Relaxed crystal structures

AgGe3Te4 (Pm), relaxed in r2SCAN+rVV10:
{"group": "Pm", "cell": {"a": 7.179, "b": 4.126, "c": 7.361, "beta": 109.29}, "sites": [["Ag", "1a", 0, 0, 0], ["Ge", "1a", 0.4995, 0, 0.5043], ["Ge", "1b", 0.4918, 0.5, 0.9737], ["Ge", "1b", 0.9924, 0.5, 0.4795], ["Te", "1a", 0.2541, 0, 0.7629], ["Te", "1a", 0.7525, 0, 0.2663], ["Te", "1b", 0.2475, 0.5, 0.264], ["Te", "1b", 0.7465, 0.5, 0.7606]]}

CdGe3Te4 (Pm), relaxed in r2SCAN+rVV10:
{"group": "Pm", "cell": {"a": 7.305, "b": 4.221, "c": 7.505, "beta": 110.02}, "sites": [["Cd", "1a", 0, 0, 0], ["Ge", "1a", 0.4982, 0, 0.5044], ["Ge", "1b", 0.4882, 0.5, 0.9844], ["Ge", "1b", 0.9884, 0.5, 0.4928], ["Te", "1a", 0.2559, 0, 0.7769], ["Te", "1a", 0.7504, 0, 0.2845], ["Te", "1b", 0.2386, 0.5, 0.2826], ["Te", "1b", 0.7361, 0.5, 0.7775]]}

Ge2Te3 (P-31m), relaxed in r2SCAN+rVV10:
{"group": "P-31m", "cell": {"a": 7.073, "c": 7.754}, "sites": [["Ge", "4h", "1/3", "2/3", 0.1577], ["Te", "6k", 0.316, 0, 0.2779]]}

Ag2CdGeSe4 (Pc), relaxed in r2SCAN+rVV10:
{"group": "Pn", "cell": {"a": 8.342, "b": 7.207, "c": 6.907, "beta": 90.41}, "sites": [["Ag", "2a", 0.25, 0.318, 0], ["Ag", "2a", -0.0077, 0.8493, -0.0326], ["Cd", "2a", 0.7309, 0.3117, -0.0147], ["Ge", "2a", 0.4881, 0.8187, -0.0213], ["Se", "2a", 0.2246, 0.3336, 0.3733], ["Se", "2a", 0.7538, 0.3356, 0.3679], ["Se", "2a", -0.016, 0.8762, 0.3518], ["Se", "2a", 0.4936, 0.8143, 0.3215]]}
